Relaxed surfaces of GaAlN2 (Pna21)

Miller indices refer to the conventional cell with roughly a = 5.4 Å, b = 6.3 Å, c = 5.1 Å. A slab's termination, or an adsorbate's site, needn't be the most stable one. Unless it was free, the lattice is the bulk crystal's, which may come from another functional.

A (110) slab (24 Al, 24 Ga and 48 N atoms), relaxed in r2SCAN+rVV10:
96
Lattice="5.0839 0 0 0 16.6 0 0 0 26.6105" pbc="T T F"
N 1.926 0.313 6.961
Ga 0.123 0.14 7.18
N 4.458 15.062 7.337
Ga 2.647 15.293 7.477
N 1.934 3.242 8.065
N 1.914 11.54 8.055
Al 2.518 1.524 8.244
Ga 0.137 3.177 8.24
Ga 0.096 11.414 8.235
N 4.41 1.468 8.34
N 4.399 9.745 8.388
Al 2.634 9.964 8.514
N 1.872 14.464 9.025
Al 5.072 14.478 8.986
N 1.869 6.189 9.052
Al 2.511 4.488 9.277
N 4.405 4.498 9.332
Al 0.116 6.154 9.266
Al 2.524 12.738 9.324
N 4.413 12.77 9.361
N 1.893 0.885 9.985
N 1.877 9.181 10.009
Al 5.071 9.159 10.009
Al 0.001 0.852 10.056
Ga 2.525 7.382 10.346
N 4.476 7.416 10.371
Ga 2.536 15.706 10.404
N 4.498 15.693 10.355
Ga 0.015 3.847 11.117
N 1.962 3.905 11.064
N 1.956 12.204 11.077
Ga 5.082 12.152 11.108
N 4.496 2.027 11.405
Ga 2.528 2.077 11.381
N 4.5 10.317 11.419
Ga 2.542 10.374 11.42
Ga 0.008 6.837 12.144
Ga 5.079 15.122 12.123
N 1.956 6.824 12.159
N 1.953 15.111 12.162
Al 2.533 5.055 12.435
Al 2.538 13.346 12.45
N 4.429 5.038 12.486
N 4.428 13.331 12.501
N 1.887 1.447 13.125
Al 5.08 1.479 13.125
N 1.884 9.742 13.128
Al 5.079 9.785 13.127
Al 2.537 8.015 13.483
N 4.426 8.058 13.482
Al 2.538 16.321 13.486
N 4.429 16.352 13.486
N 1.886 4.469 14.11
N 1.887 12.761 14.125
Al 5.08 4.454 14.161
Al 5.075 12.745 14.176
N 4.495 2.688 14.448
Ga 2.537 2.677 14.488
Ga 2.55 10.962 14.466
N 4.498 10.976 14.451
Ga 0 7.425 15.191
N 1.958 7.482 15.191
Ga 5.07 15.722 15.229
N 1.954 15.772 15.205
Ga 2.54 5.648 15.503
N 4.498 5.596 15.533
N 4.504 13.894 15.547
Ga 2.557 13.952 15.493
Ga 5.078 2.094 16.206
N 1.934 10.384 16.239
N 1.956 2.106 16.256
Ga 5.067 10.417 16.265
Al 2.543 0.348 16.554
N 4.435 0.314 16.626
Al 2.529 8.64 16.602
N 4.419 8.619 16.602
N 1.871 5.03 17.249
Al 5.066 5.061 17.287
Al 2.658 11.646 17.344
N 1.863 13.302 17.278
Al 5.053 13.311 17.334
Al 2.53 3.321 17.624
N 4.414 3.335 17.585
N 4.411 11.611 17.559
Al 0.092 7.836 18.096
N 1.857 8.055 18.223
N 1.868 16.331 18.27
Ga 2.638 6.385 18.375
Ga 2.679 14.623 18.37
Al 5.06 16.276 18.367
N 4.476 14.558 18.545
N 4.456 6.26 18.556
Ga 0.105 2.506 19.134
N 1.916 2.738 19.273
Ga 2.665 1.06 19.431
N 4.468 0.887 19.649

A (210) slab (40 Al, 40 Ga and 80 N atoms), relaxed in r2SCAN+rVV10:
160
Lattice="5.0839 0 0 0 27.3436 0 0 0 26.6055" pbc="T T F"
N 4.401 0.235 6.926
Al 2.645 0.352 7.14
N 1.855 1.956 7.137
Al 0.093 1.796 7.324
N 4.399 5.579 7.609
N 4.405 19.225 7.615
Al 2.636 5.752 7.798
N 1.913 7.39 7.843
Al 2.647 19.393 7.798
N 1.916 21.024 7.854
Ga 0.096 7.214 7.977
Ga 0.097 20.854 7.992
N 4.46 10.964 8.233
N 4.477 24.601 8.22
Ga 5.057 26.393 8.272
Ga 2.647 11.14 8.436
Ga 2.674 24.726 8.423
N 1.933 26.473 8.353
N 1.92 12.844 8.475
Ga 0.107 12.617 8.629
Ga 2.531 2.734 8.743
N 4.484 2.741 8.759
N 4.479 16.369 8.856
Al 5.062 18.104 8.935
N 1.877 4.536 8.97
Al 5.07 4.508 8.961
N 1.873 18.158 8.953
Ga 2.675 16.446 9.077
Al 2.524 8.141 9.419
Al 2.533 21.787 9.417
N 4.413 8.16 9.464
N 4.42 21.817 9.468
Al 5.069 9.904 9.629
Al 5.075 23.571 9.61
N 1.872 9.879 9.662
N 1.874 23.53 9.652
Al 2.533 13.521 10.089
N 4.429 27.149 10.062
Al 2.54 27.193 10.062
N 4.418 13.485 10.157
N 1.952 1.619 10.284
Ga 5.075 1.621 10.272
Ga 5.074 15.305 10.292
N 1.937 15.278 10.373
Ga 2.541 5.236 10.693
N 4.5 5.182 10.666
N 4.509 18.842 10.672
Ga 2.552 18.907 10.716
Ga 5.081 7.026 10.93
N 1.956 7.085 10.918
N 1.959 20.744 10.919
Ga 5.081 20.682 10.931
N 4.499 10.635 11.309
Ga 2.548 24.281 11.343
N 4.5 24.295 11.285
Ga 2.539 10.625 11.36
N 1.885 26.108 11.449
N 1.887 12.454 11.534
Al 5.073 26.084 11.469
Al 5.078 12.413 11.579
Al 2.536 2.353 11.916
N 4.425 2.392 11.93
Al 2.543 16.01 12.02
N 4.429 16.044 12.009
N 1.885 4.107 12.124
Al 5.079 4.144 12.123
N 1.89 17.772 12.144
Al 5.077 17.804 12.14
Al 2.537 7.749 12.578
N 4.427 7.72 12.619
Al 2.542 21.416 12.579
N 4.432 21.39 12.617
N 1.953 9.52 12.843
Ga 5.08 9.544 12.803
Ga 0 23.214 12.782
N 1.957 23.188 12.827
N 4.494 26.766 13.136
Ga 2.537 13.135 13.23
N 4.493 13.09 13.231
Ga 2.537 26.81 13.151
N 1.951 1.31 13.374
Ga 5.079 1.265 13.375
Ga 5.079 14.934 13.454
N 1.952 14.978 13.469
Ga 2.538 4.856 13.802
N 4.495 4.88 13.762
Ga 2.542 18.529 13.823
N 4.498 18.556 13.778
N 1.885 6.68 13.987
Al 5.079 6.652 14.027
Al 0 20.328 14.027
N 1.89 20.354 13.988
Al 2.537 10.256 14.482
N 4.427 10.293 14.481
Al 2.535 23.94 14.466
N 4.432 23.971 14.462
Al 0.001 25.734 14.586
N 1.887 25.7 14.597
N 1.883 12.008 14.675
Al 5.077 12.047 14.69
Al 2.536 1.987 15.027
N 4.429 1.946 15.071
Al 2.531 15.659 15.136
Ga 5.081 3.775 15.246
N 4.427 15.636 15.157
N 1.957 3.765 15.297
N 1.958 17.449 15.32
Ga 0.006 17.462 15.262
N 4.498 7.315 15.688
Ga 2.539 7.374 15.675
N 4.501 21 15.686
Ga 2.54 21.061 15.675
N 1.958 9.218 15.939
Ga 5.083 9.164 15.913
Ga 0.01 22.836 15.89
N 1.967 22.902 15.933
N 4.479 26.466 16.232
Ga 2.534 12.779 16.334
N 4.494 12.781 16.321
Ga 2.532 26.439 16.313
N 1.876 0.915 16.448
Al 5.075 0.879 16.516
N 1.887 14.594 16.544
Al 5.082 14.55 16.544
N 4.414 4.521 16.943
Al 2.527 4.496 16.976
Al 2.533 18.173 16.995
N 4.416 18.214 16.954
N 1.871 6.241 17.142
N 1.878 19.927 17.138
Al 5.065 6.259 17.187
Al 5.075 19.956 17.189
Ga 0.133 25.297 17.528
Al 2.528 9.892 17.644
N 4.419 9.864 17.635
Al 2.52 23.64 17.67
N 4.415 23.586 17.652
N 1.937 25.374 17.749
N 1.942 11.659 17.846
Ga 5.073 11.666 17.862
Ga 2.649 1.783 17.977
N 4.462 1.556 18.131
Ga 0.105 3.26 18.17
Ga 0.132 17.017 18.182
N 4.475 15.271 18.253
Ga 2.515 15.351 18.333
N 1.918 3.436 18.372
N 1.935 17.143 18.386
Ga 2.638 7.186 18.629
Ga 2.639 20.89 18.613
N 4.455 7.01 18.762
Al 0.094 8.648 18.808
N 4.457 20.719 18.751
Al 0.106 22.351 18.808
N 1.857 8.821 18.997
N 1.863 22.519 18.99
Al 2.635 12.604 19.282
N 4.397 12.444 19.468
Al 0.103 14.048 19.466
N 1.86 14.165 19.679
